Relaxed structures: Pnma LaYO3(100) on F-43m CdS(110)

1 cell of LaYO3(100) on 2 of CdS(110), with [001] along [001]; the film is strained by −0.1% and −2.3% in the plane and +1.0% along its normal. The learned potential PET-MAD placed the film on the substrate, for up to three pairs of terminations. DFT then relaxed up to 6 Å on each side of the interface, with the rest of the substrate held and the rest of the film rigid, and the same atoms of each slab alone.

The strained slab of Pnma LaYO3(100) alone (12 La, 36 O and 12 Y atoms), relaxed in r2SCAN+rVV10:
60
Lattice="0 5.862 0 -8.2902 0 0 0 0 30.24" pbc="T T F"
O -3.988 5.014 6.637
O -0.136 5.014 6.638
O -2.062 2.172 7.032
La -6.207 5.732 7.284
Y -4.028 3.009 7.501
Y -0.097 3.009 7.501
La -2.063 5.845 7.645
O -6.207 3.455 7.672
O -7.703 1.171 8.677
O -4.711 1.17 8.678
O -3.62 3.937 9.384
O -0.503 3.933 9.387
O -2.062 0.717 10.095
La -6.208 2.737 10.152
Y -4.122 5.815 10.5
Y -0.001 5.815 10.498
O -6.207 5.045 10.782
La -2.063 2.937 10.872
O -7.714 1.735 11.703
O -4.702 1.743 11.702
O -3.563 4.661 12.397
O -0.55 4.676 12.404
O -2.06 2.074 13.209
La -6.206 0.008 13.263
Y -8.276 2.852 13.585
Y -4.133 2.853 13.587
La -2.055 5.696 13.907
O -6.205 3.631 13.965
O -7.709 1.027 14.765
O -4.69 1.038 14.771
O -3.571 3.957 15.476
O -0.553 3.973 15.466
O -2.058 0.698 16.276
La -6.2 2.764 16.334
Y -8.276 5.783 16.652
Y -4.131 5.782 16.654
La -2.062 2.94 16.976
O -6.203 5.003 17.034
O -7.714 1.735 17.84
O -4.702 1.743 17.839
O -3.563 4.661 18.534
O -0.55 4.676 18.54
La -6.213 0 19.36
O -2.063 2.11 19.409
Y -8.271 2.882 19.745
Y -4.145 2.881 19.746
La -2.061 5.664 20.081
O -6.208 3.647 20.163
O -7.766 0.984 20.834
O -4.661 0.988 20.837
O -3.542 4.092 21.571
O -0.587 4.093 21.572
O -2.062 0.563 22.519
La -6.206 2.919 22.62
Y -8.18 0.083 22.724
Y -4.237 0.082 22.721
La -2.062 2.808 22.991
O -6.207 5.101 23.195
O -8.141 2.084 23.615
O -4.27 2.084 23.615
